Relaxed point defects in Ga4Se3S (P63mc)

Each is one defect in a periodic cell, named by the atoms that it adds and removes. Nearby atoms may have rearranged, and its site needn't be the most stable one. Unless it was free, the lattice is the bulk crystal's, which may come from another functional.

Se in place of one Ga atom (Ga71S18Se55, charge -1), relaxed in r2SCAN+rVV10:
144
Lattice="11.136 0 0 5.568 9.6441 0 0 0 31.9065" pbc="T T T"
Ga 3.866 0.069 2.216
Ga 7.296 0.06 2.218
Ga 5.585 3.284 2.309
Ga 7.496 6.425 2.28
Ga 11.146 6.439 2.335
Ga 14.793 6.414 2.28
Se 5.565 8.91 2.322
Ga 9.404 3.188 2.42
Ga 12.913 3.188 2.416
S 7.822 8.516 3.237
S 3.765 2.167 3.293
S 7.415 2.161 3.286
S 5.576 5.421 3.295
S 9.299 5.364 3.324
S 12.987 5.351 3.323
S 14.452 8.487 3.252
S 11.143 8.6 3.321
S 11.165 2.376 3.563
Se 3.719 0.01 6.542
Se 7.425 0.01 6.544
Se 1.876 3.22 6.537
Se 5.573 3.222 6.541
Se 9.271 3.221 6.536
Se 3.719 6.434 6.536
Se 7.426 6.437 6.533
Se 11.141 6.436 6.535
Se 5.572 9.636 6.502
Ga 3.722 2.15 7.72
Ga 11.14 2.138 7.673
Ga 7.422 2.151 7.719
Ga 5.572 5.363 7.711
Ga 9.282 5.363 7.703
Ga 12.997 5.362 7.705
Ga 7.423 8.582 7.7
Ga 11.139 8.577 7.712
Ga 14.856 8.58 7.7
Ga 3.721 2.148 10.146
Ga 7.424 2.148 10.146
Ga 11.14 2.143 10.109
Ga 5.573 5.361 10.141
Ga 9.285 5.362 10.134
Ga 12.997 5.362 10.135
Ga 7.427 8.579 10.132
Ga 11.14 8.577 10.141
Ga 14.853 8.579 10.132
Se 0.005 0.01 11.317
Se 3.716 0.004 11.327
Se 7.431 0.003 11.327
Se 5.574 3.224 11.338
Se 9.294 3.217 11.315
Se 12.99 3.217 11.315
Se 3.717 6.438 11.323
Se 7.432 6.438 11.321
Se 11.142 6.433 11.324
Se 1.84 1.058 14.629
Se 5.554 1.059 14.629
Se 9.264 1.058 14.627
Se 3.697 4.273 14.629
Se 7.41 4.272 14.631
Se 11.121 4.272 14.63
Se 5.552 7.489 14.629
Se 9.264 7.487 14.631
Se 12.976 7.487 14.627
Ga 5.551 3.2 15.804
Ga 9.264 3.198 15.805
Ga 12.976 3.2 15.804
Ga 7.406 6.415 15.805
Ga 11.121 6.415 15.804
Ga 14.83 6.416 15.802
Ga 9.265 9.631 15.804
Ga 12.976 9.628 15.802
Ga 16.686 9.63 15.803
Ga 5.552 3.2 18.238
Ga 9.264 3.199 18.239
Ga 12.976 3.202 18.237
Ga 7.408 6.416 18.239
Ga 11.123 6.417 18.237
Ga 14.832 6.416 18.236
Ga 9.266 9.629 18.237
Ga 12.976 9.629 18.236
Ga 16.687 9.629 18.236
S 1.841 1.058 19.247
S 5.554 1.058 19.25
S 9.264 1.056 19.25
S 3.697 4.274 19.249
S 7.409 4.273 19.249
S 11.12 4.274 19.249
S 5.551 7.488 19.25
S 9.266 7.487 19.25
S 12.978 7.488 19.251
Se 1.854 3.209 22.513
Se 5.565 3.213 22.52
Se 9.276 3.21 22.511
Se 3.711 6.424 22.518
Se 7.42 6.424 22.517
Se 11.133 6.426 22.511
Se 5.566 9.638 22.513
Se 9.277 9.64 22.514
Se 12.99 9.641 22.515
Ga 1.853 1.068 23.699
Ga 5.566 1.068 23.699
Ga 9.281 1.069 23.699
Ga 3.708 4.282 23.705
Ga 7.425 4.283 23.704
Ga 11.134 4.283 23.693
Ga 5.567 7.499 23.705
Ga 9.279 7.498 23.697
Ga 12.99 7.498 23.697
Ga 1.847 1.065 26.13
Ga 5.564 1.065 26.129
Ga 9.28 1.065 26.13
Ga 3.704 4.278 26.136
Ga 7.424 4.278 26.135
Ga 11.132 4.277 26.123
Ga 5.564 7.495 26.137
Ga 9.276 7.496 26.127
Ga 12.988 7.496 26.128
Se 5.563 3.205 27.304
Se 9.281 3.204 27.306
Se 12.981 3.204 27.306
Se 7.422 6.422 27.306
Se 11.13 6.418 27.295
Se 14.839 6.422 27.306
Se 9.272 9.639 27.3
Se 12.989 9.638 27.302
Se 16.698 9.636 27.31
Se 11.155 8.534 30.5
Se 3.717 2.183 30.577
Se 7.452 2.18 30.585
Se 9.334 5.29 30.615
Se 12.974 5.289 30.613
Se 5.587 5.374 30.567
Se 7.47 8.545 30.633
Se 14.834 8.541 30.627
Se 11.154 2.021 30.76
Ga 3.799 0.029 31.71
Ga 7.377 0.027 31.713
Ga 5.585 3.24 31.771
Ga 3.703 6.374 31.773
Ga 7.473 6.376 31.772
Ga 11.155 6.431 31.792
Ga 1.874 3.174 31.887
Ga 9.304 3.18 31.889
Ga 5.583 9.481 31.854

Se in place of one Ga atom (Ga71S18Se55, charge -3), loosely relaxed in r2SCAN+rVV10:
144
Lattice="11.136 0 0 5.568 9.6441 0 0 0 31.9065" pbc="T T T"
Se 0.404 0.267 1.527
Ga 5.612 3.25 2.332
Ga 11.204 6.474 2.349
Ga 9.473 3.184 2.387
Ga 12.872 3.178 2.369
Ga 7.488 6.626 2.389
Ga 14.881 6.626 2.391
Ga 9.178 9.571 2.369
Ga 13.168 9.588 2.39
S 3.717 2.153 3.235
S 9.311 5.386 3.226
S 7.494 2.168 3.271
S 5.618 5.42 3.272
S 13.074 5.394 3.262
S 11.199 8.637 3.259
S 14.729 8.514 3.597
S 11.176 2.566 3.737
S 7.789 8.417 3.73
Se 0.021 0.017 6.438
Se 3.746 0.042 6.492
Se 7.435 0.032 6.486
Se 1.902 3.234 6.491
Se 5.59 3.235 6.486
Se 9.284 3.236 6.488
Se 3.74 6.433 6.485
Se 7.438 6.434 6.489
Se 11.157 6.45 6.467
Ga 11.16 2.154 7.611
Ga 9.303 5.378 7.645
Ga 13.011 5.378 7.643
Ga 7.441 8.598 7.613
Ga 11.156 8.59 7.645
Ga 14.873 8.594 7.614
Ga 3.75 2.172 7.676
Ga 7.434 2.165 7.666
Ga 5.586 5.367 7.666
Ga 11.154 2.16 10.05
Ga 3.741 2.167 10.101
Ga 7.43 2.161 10.094
Ga 5.582 5.364 10.094
Ga 9.3 5.376 10.076
Ga 13.005 5.376 10.076
Ga 7.44 8.59 10.051
Ga 11.152 8.586 10.078
Ga 14.864 8.588 10.052
Se 0.017 0.018 11.253
Se 3.724 0.011 11.273
Se 7.446 0.009 11.275
Se 1.865 3.232 11.273
Se 5.589 3.235 11.317
Se 9.306 3.23 11.269
Se 11.153 6.447 11.283
Se 7.445 6.454 11.269
Se 14.86 6.454 11.274
Se 1.793 0.998 14.634
Se 5.51 0.996 14.635
Se 9.22 0.996 14.631
Se 3.649 4.214 14.634
Se 7.365 4.212 14.637
Se 11.077 4.214 14.631
Se 5.508 7.427 14.631
Se 9.22 7.43 14.631
Se 12.932 7.426 14.63
Ga 5.503 3.14 15.814
Ga 9.223 3.139 15.815
Ga 12.929 3.141 15.815
Ga 7.364 6.358 15.813
Ga 11.074 6.357 15.813
Ga 14.786 6.358 15.813
Ga 9.217 9.571 15.814
Ga 12.934 9.566 15.815
Ga 16.641 9.567 15.814
Ga 9.216 3.168 18.25
Ga 12.928 3.168 18.249
Ga 7.359 6.385 18.248
Ga 11.075 6.382 18.248
Ga 14.785 6.384 18.248
Ga 9.215 9.598 18.249
Ga 16.64 9.598 18.248
Ga 5.505 3.168 18.25
Ga 12.931 9.597 18.251
S 1.793 1.019 19.26
S 5.506 1.019 19.26
S 9.219 1.019 19.262
S 3.649 4.235 19.259
S 7.362 4.237 19.261
S 11.073 4.234 19.26
S 9.219 7.449 19.258
S 12.932 7.449 19.261
S 5.505 7.451 19.261
Se 5.54 3.204 22.532
Se 9.259 3.206 22.565
Se 12.963 3.207 22.565
Se 7.402 6.425 22.563
Se 11.108 6.42 22.577
Se 14.818 6.427 22.56
Se 9.255 9.631 22.563
Se 12.969 9.627 22.562
Se 16.679 9.635 22.565
Ga 5.547 1.07 23.743
Ga 3.696 4.279 23.743
Ga 7.39 4.274 23.741
Ga 1.835 1.064 23.756
Ga 9.254 1.063 23.757
Ga 11.113 4.278 23.772
Ga 5.543 7.492 23.756
Ga 9.254 7.495 23.772
Ga 12.966 7.492 23.773
Ga 1.841 1.067 26.185
Ga 5.546 1.07 26.172
Ga 9.244 1.065 26.188
Ga 3.697 4.274 26.171
Ga 7.384 4.266 26.168
Ga 11.11 4.279 26.208
Ga 5.543 7.479 26.187
Ga 9.255 7.488 26.209
Ga 12.965 7.489 26.211
Se 16.679 9.633 27.335
Se 3.698 -0.001 27.353
Se 5.54 3.202 27.359
Se 9.237 3.21 27.352
Se 12.982 3.208 27.353
Se 7.394 6.398 27.352
Se 11.109 6.418 27.387
Se 14.828 6.405 27.358
Se 12.956 9.642 27.359
Se 11.175 2.359 30.307
Se 7.614 8.516 30.313
Se 14.837 8.578 30.414
Se 3.726 2.16 30.704
Se 7.488 2.179 30.67
Se 5.622 5.408 30.667
Se 9.324 5.395 30.693
Se 13.078 5.41 30.663
Se 11.212 8.64 30.666
Ga 0.129 0.09 31.216
Ga 7.561 0.013 31.845
Ga 9.417 3.197 31.833
Ga 12.941 3.222 31.833
Ga 5.614 3.252 31.827
Ga 11.21 6.484 31.823
Ga 7.466 6.573 31.834
Ga 14.919 6.558 31.844
Ga 9.247 9.612 31.835

Se in place of one Ga atom (Ga71S18Se55, charge -2, atomic moments summing to 0.6 μB), relaxed in r2SCAN+rVV10:
144
Lattice="11.136 0 0 5.568 9.6441 0 0 0 31.9065" pbc="T T T"
Se 0.499 0.3 1.675
Ga 5.604 3.251 2.332
Ga 11.203 6.475 2.347
Ga 9.414 3.217 2.365
Ga 12.907 3.218 2.354
Ga 7.479 6.564 2.36
Ga 14.872 6.612 2.399
Ga 9.233 9.587 2.352
Ga 13.147 9.596 2.401
S 3.718 2.158 3.246
S 9.309 5.391 3.246
S 7.477 2.177 3.287
S 5.611 5.411 3.288
S 13.062 5.397 3.29
S 11.193 8.626 3.289
S 11.157 2.512 3.632
S 7.726 8.436 3.618
S 14.725 8.518 3.578
Se 0.017 0.016 6.469
Se 3.741 0.034 6.496
Se 7.43 0.032 6.494
Se 1.893 3.233 6.496
Se 5.585 3.232 6.489
Se 9.286 3.234 6.501
Se 3.737 6.431 6.493
Se 7.435 6.438 6.5
Se 11.156 6.448 6.482
Ga 11.158 2.156 7.636
Ga 7.442 8.597 7.638
Ga 14.862 8.589 7.629
Ga 3.741 2.167 7.674
Ga 7.431 2.164 7.67
Ga 5.583 5.365 7.67
Ga 9.3 5.378 7.655
Ga 13.01 5.375 7.654
Ga 11.153 8.589 7.655
Ga 3.734 2.162 10.102
Ga 7.437 2.161 10.098
Ga 11.15 2.155 10.07
Ga 5.585 5.372 10.098
Ga 9.297 5.373 10.086
Ga 13.003 5.372 10.085
Ga 7.435 8.588 10.072
Ga 11.149 8.585 10.086
Ga 14.868 8.59 10.066
Se 0.016 0.018 11.275
Se 3.721 0.01 11.282
Se 7.445 0.008 11.278
Se 1.864 3.228 11.281
Se 5.588 3.234 11.306
Se 9.305 3.231 11.283
Se 11.151 6.445 11.287
Se 7.446 6.452 11.284
Se 14.859 6.453 11.278
Se 1.796 1.011 14.63
Se 5.51 1.012 14.633
Se 9.222 1.012 14.629
Se 3.652 4.226 14.63
Se 7.368 4.225 14.632
Se 11.077 4.225 14.631
Se 5.51 7.442 14.627
Se 9.22 7.44 14.631
Se 12.934 7.44 14.629
Ga 5.508 3.155 15.806
Ga 9.221 3.152 15.81
Ga 12.932 3.152 15.807
Ga 7.362 6.368 15.806
Ga 11.077 6.368 15.806
Ga 14.79 6.369 15.804
Ga 9.219 9.583 15.806
Ga 12.935 9.581 15.806
Ga 16.643 9.581 15.806
Ga 5.506 3.153 18.242
Ga 9.219 3.152 18.246
Ga 12.933 3.153 18.243
Ga 7.362 6.369 18.242
Ga 11.077 6.369 18.242
Ga 14.789 6.367 18.24
Ga 9.219 9.581 18.243
Ga 12.931 9.58 18.242
Ga 16.644 9.58 18.242
S 1.796 1.01 19.256
S 5.508 1.01 19.256
S 9.22 1.008 19.256
S 3.653 4.226 19.257
S 7.363 4.226 19.256
S 11.077 4.226 19.256
S 5.507 7.439 19.259
S 9.22 7.438 19.257
S 12.935 7.439 19.257
Se 5.54 3.203 22.541
Se 9.259 3.206 22.558
Se 12.968 3.206 22.559
Se 7.404 6.423 22.556
Se 11.11 6.418 22.561
Se 14.821 6.428 22.554
Se 9.256 9.633 22.559
Se 12.974 9.627 22.555
Se 16.679 9.632 22.556
Ga 1.832 1.063 23.748
Ga 5.551 1.064 23.741
Ga 9.258 1.063 23.749
Ga 3.694 4.283 23.741
Ga 7.395 4.275 23.739
Ga 5.546 7.491 23.749
Ga 11.115 4.279 23.757
Ga 9.259 7.493 23.758
Ga 12.966 7.49 23.758
Ga 1.841 1.067 26.176
Ga 5.55 1.073 26.169
Ga 9.25 1.062 26.179
Ga 3.699 4.275 26.17
Ga 7.388 4.269 26.166
Ga 11.11 4.28 26.19
Ga 5.542 7.486 26.178
Ga 9.256 7.487 26.19
Ga 12.969 7.491 26.192
Se 9.242 3.207 27.34
Se 12.979 3.21 27.34
Se 7.394 6.404 27.34
Se 14.828 6.409 27.348
Se 9.268 9.641 27.338
Se 12.961 9.64 27.349
Se 16.683 9.636 27.332
Se 5.544 3.205 27.356
Se 11.113 6.42 27.365
Se 11.172 2.33 30.381
Se 7.595 8.527 30.376
Se 14.857 8.592 30.483
Se 13.074 5.423 30.648
Se 3.727 2.163 30.684
Se 7.474 2.179 30.656
Se 5.61 5.402 30.654
Se 9.328 5.396 30.669
Se 11.223 8.632 30.65
Ga 0.134 0.086 31.32
Ga 9.377 3.219 31.821
Ga 5.607 3.252 31.823
Ga 12.97 3.251 31.824
Ga 7.464 6.53 31.816
Ga 11.207 6.483 31.821
Ga 9.286 9.624 31.823
Ga 7.537 0.027 31.856
Ga 3.779 6.536 31.854

S in place of one Ga atom (Ga71S19Se54, charge +1), loosely relaxed in r2SCAN+rVV10:
144
Lattice="11.136 0 0 5.568 9.6441 0 0 0 31.9065" pbc="T T T"
S 10.422 0.415 0.581
Ga 7.521 0.026 2.132
Ga 3.775 6.518 2.131
Ga 3.769 0.073 2.208
Ga 5.626 3.254 2.232
Ga 7.454 6.489 2.178
Ga 11.162 6.489 2.219
Ga 9.339 3.292 2.286
Ga 1.952 3.294 2.396
Ga 11.215 0.228 2.68
S 7.485 2.149 3.201
S 5.599 5.421 3.185
S 13.067 5.488 3.232
S 11.194 8.634 3.189
S 3.813 2.175 3.312
S 9.299 5.465 3.262
S 7.5 8.637 3.274
S 14.888 8.607 3.283
S 11.194 2.387 3.5
Se 0.012 0.011 6.538
Se 3.728 0.013 6.53
Se 7.432 0.012 6.524
Se 1.88 3.231 6.549
Se 5.583 3.229 6.528
Se 9.284 3.231 6.544
Se 3.727 6.44 6.528
Se 7.433 6.44 6.531
Se 11.15 6.443 6.523
Ga 7.428 2.149 7.713
Ga 3.735 2.151 7.716
Ga 11.148 2.159 7.71
Ga 5.578 5.366 7.713
Ga 9.293 5.377 7.709
Ga 13.005 5.378 7.712
Ga 7.443 8.581 7.709
Ga 11.149 8.582 7.708
Ga 14.85 8.58 7.705
Ga 3.727 2.154 10.148
Ga 7.433 2.155 10.146
Ga 11.15 2.155 10.142
Ga 5.581 5.367 10.145
Ga 9.293 5.372 10.143
Ga 13.003 5.371 10.144
Ga 7.437 8.585 10.142
Ga 11.147 8.582 10.142
Ga 14.862 8.585 10.139
Se 0.014 0.013 11.315
Se 3.726 0.01 11.319
Se 7.437 0.01 11.315
Se 1.87 3.227 11.316
Se 5.582 3.227 11.325
Se 9.295 3.228 11.314
Se 3.725 6.443 11.315
Se 7.438 6.443 11.317
Se 11.149 6.441 11.32
Se 1.832 1.049 14.646
Se 5.544 1.049 14.648
Se 9.256 1.049 14.645
Se 3.688 4.263 14.648
Se 7.401 4.263 14.649
Se 11.112 4.264 14.647
Se 5.544 7.479 14.648
Se 9.256 7.478 14.648
Se 12.967 7.478 14.647
Ga 5.544 3.191 15.823
Ga 9.256 3.19 15.822
Ga 12.967 3.189 15.822
Ga 7.399 6.405 15.823
Ga 11.111 6.405 15.822
Ga 14.823 6.406 15.821
Ga 9.255 9.62 15.822
Ga 12.968 9.62 15.821
Ga 16.678 9.621 15.821
Ga 5.544 3.191 18.26
Ga 9.254 3.19 18.26
Ga 12.967 3.191 18.259
Ga 7.397 6.406 18.26
Ga 11.112 6.407 18.26
Ga 14.824 6.405 18.259
Ga 9.255 9.62 18.26
Ga 12.966 9.62 18.258
Ga 16.679 9.62 18.258
S 1.831 1.047 19.272
S 5.543 1.048 19.272
S 9.255 1.046 19.272
S 3.688 4.262 19.272
S 7.4 4.263 19.273
S 11.111 4.262 19.271
S 5.542 7.478 19.273
S 9.255 7.476 19.272
S 12.969 7.478 19.272
Se 1.847 3.201 22.543
Se 5.565 3.204 22.547
Se 9.272 9.629 22.543
Se 9.269 3.202 22.551
Se 7.417 6.417 22.56
Se 11.129 6.42 22.554
Se 14.84 6.419 22.554
Se 12.985 9.631 22.551
Se 16.692 9.625 22.551
Ga 1.849 1.057 23.715
Ga 5.558 1.06 23.715
Ga 9.273 1.06 23.724
Ga 3.704 4.269 23.714
Ga 7.419 4.274 23.735
Ga 11.129 4.273 23.721
Ga 5.561 7.486 23.731
Ga 9.275 7.492 23.731
Ga 12.985 7.491 23.726
Ga 1.85 1.055 26.147
Ga 5.544 1.063 26.149
Ga 3.7 4.252 26.149
Ga 9.275 1.061 26.157
Ga 7.422 4.274 26.171
Ga 11.129 4.272 26.154
Ga 5.565 7.487 26.167
Ga 9.274 7.491 26.169
Ga 12.983 7.488 26.161
Se 5.558 3.198 27.33
Se 9.282 3.196 27.341
Se 12.974 3.189 27.331
Se 3.7 6.394 27.309
Se 7.418 6.416 27.343
Se 11.13 6.411 27.332
Se 5.565 9.635 27.325
Se 9.265 9.632 27.337
Se 12.971 9.636 27.31
Se 14.623 8.381 30.161
Se 5.589 5.346 30.531
Se 9.297 5.359 30.523
Se 11.087 8.58 30.541
Se 7.485 2.149 30.577
Se 3.722 2.156 30.584
Se 12.93 5.194 30.592
Se 7.34 8.648 30.6
Se 11.174 1.839 30.937
Ga 7.431 6.529 31.632
Ga 14.823 6.485 31.564
Ga 13.099 9.551 31.578
Ga 5.608 3.217 31.703
Ga 11.137 6.438 31.681
Ga 9.21 9.606 31.67
Ga 9.308 3.278 31.753
Ga 1.927 3.154 31.891

S in place of one Ga atom (Ga71S19Se54, charge -1), loosely relaxed in r2SCAN+rVV10:
144
Lattice="11.136 0 0 5.568 9.6441 0 0 0 31.9065" pbc="T T T"
Ga 3.687 0.039 0.016
Ga 12.981 3.2 0.007
S 5.47 9.037 1.843
Ga 7.431 0.14 2.161
Ga 3.721 6.376 2.224
Ga 5.621 3.284 2.337
Ga 9.459 3.239 2.407
Ga 11.205 6.467 2.354
Ga 7.537 6.601 2.421
Ga 12.951 3.208 2.451
Ga 9.337 9.623 2.465
S 14.914 8.625 2.967
S 3.791 2.197 3.343
S 7.486 2.19 3.292
S 5.603 5.449 3.29
S 9.362 5.387 3.323
S 13.065 5.416 3.346
S 11.346 8.637 3.305
S 11.195 2.348 3.533
S 7.915 8.431 3.705
Se 0.034 0.024 6.494
Se 7.479 0.035 6.532
Se 9.311 3.249 6.522
Se 1.911 3.253 6.534
Se 5.613 3.255 6.533
Se 7.454 6.449 6.531
Se 3.755 6.473 6.531
Se 11.175 6.469 6.521
Se 3.77 0.058 6.55
Ga 3.762 2.194 7.721
Ga 7.464 2.181 7.705
Ga 11.176 2.166 7.665
Ga 5.604 5.39 7.711
Ga 9.319 5.389 7.69
Ga 13.029 5.398 7.694
Ga 7.461 8.608 7.668
Ga 11.188 8.606 7.699
Ga 14.901 8.611 7.708
Ga 3.753 2.186 10.143
Ga 7.457 2.174 10.134
Ga 11.172 2.174 10.099
Ga 5.598 5.389 10.139
Ga 9.321 5.39 10.119
Ga 13.023 5.393 10.124
Ga 7.461 8.607 10.1
Ga 11.177 8.602 10.127
Ga 14.886 8.606 10.135
Se 0.045 0.039 11.302
Se 3.747 0.029 11.304
Se 7.461 0.032 11.321
Se 9.324 3.246 11.303
Se 1.882 3.25 11.308
Se 5.611 3.251 11.334
Se 3.741 6.464 11.319
Se 7.466 6.469 11.301
Se 11.171 6.464 11.316
Se 1.816 1.04 14.616
Se 5.528 1.041 14.618
Se 9.242 1.041 14.615
Se 3.671 4.253 14.618
Se 7.386 4.254 14.619
Se 11.097 4.253 14.616
Se 5.528 7.472 14.618
Se 9.24 7.471 14.618
Se 12.953 7.47 14.617
Ga 5.526 3.182 15.793
Ga 9.241 3.181 15.794
Ga 12.951 3.18 15.794
Ga 7.382 6.397 15.792
Ga 11.095 6.395 15.79
Ga 14.807 6.396 15.792
Ga 9.237 9.613 15.793
Ga 12.953 9.613 15.79
Ga 16.664 9.613 15.793
Ga 5.524 3.181 18.228
Ga 9.239 3.18 18.229
Ga 12.948 3.179 18.229
Ga 7.38 6.397 18.228
Ga 11.093 6.394 18.226
Ga 14.806 6.394 18.227
Ga 9.235 9.611 18.228
Ga 12.95 9.611 18.226
Ga 16.663 9.611 18.228
S 1.814 1.038 19.244
S 5.525 1.038 19.24
S 9.238 1.037 19.241
S 3.669 4.252 19.241
S 7.382 4.253 19.239
S 11.094 4.253 19.242
S 5.525 7.468 19.241
S 9.238 7.467 19.24
S 12.95 7.468 19.237
Se 5.546 3.2 22.524
Se 9.253 3.199 22.536
Se 12.965 3.195 22.524
Se 7.399 6.411 22.533
Se 11.109 6.412 22.532
Se 14.825 6.412 22.534
Se 9.251 9.625 22.525
Se 12.967 9.629 22.536
Se 16.677 9.625 22.531
Ga 1.831 1.055 23.714
Ga 5.537 1.059 23.71
Ga 9.258 1.057 23.721
Ga 3.687 4.264 23.71
Ga 7.398 4.27 23.724
Ga 11.115 4.27 23.718
Ga 5.546 7.484 23.721
Ga 9.255 7.487 23.72
Ga 12.968 7.484 23.718
Ga 1.829 1.054 26.146
Ga 5.533 1.059 26.141
Ga 3.683 4.26 26.141
Ga 12.965 7.484 26.15
Ga 9.251 1.057 26.153
Ga 7.396 4.267 26.157
Ga 11.114 4.269 26.151
Ga 5.542 7.479 26.153
Ga 9.257 7.485 26.153
Se 5.534 3.194 27.324
Se 9.257 3.198 27.326
Se 12.966 3.191 27.324
Se 7.399 6.412 27.326
Se 11.112 6.411 27.326
Se 14.818 6.399 27.315
Se 9.25 9.63 27.322
Se 12.954 9.632 27.314
Se 16.675 9.625 27.321
Se 14.69 8.504 30.42
Se 7.436 2.243 30.563
Se 12.953 5.291 30.605
Se 5.615 5.401 30.613
Se 11.048 8.602 30.616
Se 11.112 2.139 30.667
Se 3.705 2.162 30.688
Se 9.291 5.393 30.669
Se 7.423 8.602 30.651
Ga 16.518 9.55 31.543
Ga 7.369 0.076 31.654
Ga 14.825 6.402 31.711
Ga 5.583 3.262 31.808
Ga 11.165 6.458 31.82
Ga 9.282 3.253 31.878
Ga 7.446 6.478 31.892

S in place of one Ga atom (Ga71S19Se54, charge -3), loosely relaxed in r2SCAN+rVV10:
144
Lattice="11.136 0 0 5.568 9.6441 0 0 0 31.9065" pbc="T T T"
S 5.582 8.914 1.506
Ga 5.597 3.287 2.338
Ga 7.423 6.724 2.342
Ga 14.89 6.724 2.348
Ga 9.435 3.232 2.409
Ga 12.892 3.23 2.411
Ga 11.154 6.441 2.369
Ga 9.182 9.617 2.404
Ga 13.149 9.616 2.403
S 5.591 5.48 3.235
S 11.162 8.65 3.218
S 3.733 2.195 3.288
S 7.461 2.194 3.289
S 9.278 5.398 3.285
S 13.037 5.394 3.279
S 11.166 2.292 3.501
S 7.802 8.458 3.749
S 14.532 8.463 3.749
Se 0.008 0.01 6.441
Se 3.731 0.041 6.5
Se 7.418 0.036 6.508
Se 1.878 3.227 6.483
Se 5.58 3.239 6.495
Se 9.28 3.233 6.483
Se 3.729 6.425 6.504
Se 7.426 6.43 6.492
Se 11.149 6.454 6.473
Ga 11.146 2.146 7.614
Ga 9.295 5.375 7.641
Ga 12.995 5.366 7.646
Ga 7.427 8.592 7.618
Ga 14.861 8.591 7.622
Ga 3.731 2.174 7.671
Ga 7.429 2.171 7.67
Ga 5.58 5.366 7.679
Ga 11.139 8.589 7.655
Ga 3.727 2.173 10.098
Ga 7.427 2.171 10.097
Ga 11.146 2.157 10.054
Ga 5.577 5.367 10.104
Ga 9.292 5.376 10.074
Ga 12.996 5.375 10.078
Ga 7.431 8.59 10.056
Ga 11.143 8.586 10.083
Ga 14.854 8.586 10.058
Se 3.716 0.016 11.273
Se 7.438 0.015 11.275
Se 11.143 0.016 11.259
Se 5.58 3.234 11.319
Se 9.302 3.233 11.276
Se 12.992 3.234 11.278
Se 11.144 6.447 11.285
Se 7.442 6.456 11.276
Se 14.851 6.452 11.28
Se 1.83 1.041 14.616
Se 5.544 1.041 14.62
Se 9.257 1.042 14.613
Se 3.687 4.256 14.62
Se 7.402 4.256 14.618
Se 11.113 4.255 14.617
Se 5.543 7.473 14.616
Se 9.255 7.472 14.618
Se 12.969 7.472 14.617
Ga 5.544 3.185 15.797
Ga 9.256 3.182 15.796
Ga 12.966 3.183 15.797
Ga 7.397 6.4 15.796
Ga 11.111 6.399 15.795
Ga 14.823 6.401 15.796
Ga 9.253 9.615 15.797
Ga 12.97 9.615 15.797
Ga 16.677 9.615 15.796
Ga 5.543 3.209 18.231
Ga 9.256 3.205 18.23
Ga 12.966 3.208 18.232
Ga 7.397 6.425 18.23
Ga 11.114 6.425 18.229
Ga 14.824 6.425 18.231
Ga 9.255 9.637 18.232
Ga 12.969 9.636 18.231
Ga 16.678 9.636 18.231
S 1.831 1.06 19.242
S 5.545 1.061 19.241
S 9.256 1.059 19.244
S 3.688 4.277 19.241
S 7.401 4.276 19.241
S 11.111 4.277 19.242
S 5.543 7.491 19.246
S 9.256 7.489 19.242
S 12.97 7.49 19.244
Se 5.556 3.208 22.539
Se 9.273 3.205 22.562
Se 12.975 3.206 22.562
Se 7.415 6.419 22.567
Se 11.123 6.415 22.572
Se 14.833 6.42 22.565
Se 9.267 9.632 22.561
Se 12.984 9.631 22.558
Se 16.692 9.631 22.566
Ga 5.56 1.071 23.741
Ga 1.846 1.064 23.758
Ga 9.268 1.062 23.757
Ga 3.704 4.272 23.75
Ga 7.411 4.269 23.751
Ga 11.125 4.275 23.772
Ga 5.557 7.488 23.76
Ga 9.271 7.493 23.768
Ga 12.98 7.494 23.766
Ga 1.85 1.061 26.189
Ga 5.551 1.07 26.168
Ga 9.257 1.06 26.188
Ga 3.698 4.266 26.181
Ga 7.406 4.262 26.182
Ga 11.123 4.278 26.21
Ga 5.553 7.481 26.191
Ga 9.268 7.489 26.203
Ga 12.976 7.488 26.201
Se 12.959 9.641 27.348
Se 16.689 9.632 27.342
Se 1.847 3.197 27.363
Se 5.55 3.2 27.359
Se 9.26 3.199 27.362
Se 3.698 6.401 27.352
Se 7.407 6.4 27.352
Se 11.121 6.422 27.381
Se 9.278 9.64 27.353
Se 7.606 8.527 30.341
Se 14.734 8.538 30.334
Se 11.172 2.154 30.565
Se 9.33 5.338 30.63
Se 13.006 5.342 30.64
Se 3.733 2.165 30.674
Se 7.459 2.171 30.667
Se 5.591 5.428 30.701
Se 11.174 8.618 30.726
Ga 5.605 9.494 31.356
Ga 5.599 3.256 31.831
Ga 11.167 6.427 31.838
Ga 7.498 6.543 31.818
Ga 14.837 6.562 31.823
Ga 7.55 0.002 31.85
Ga 1.854 3.212 31.876
Ga 9.349 3.207 31.869
Ga 9.231 9.641 31.852
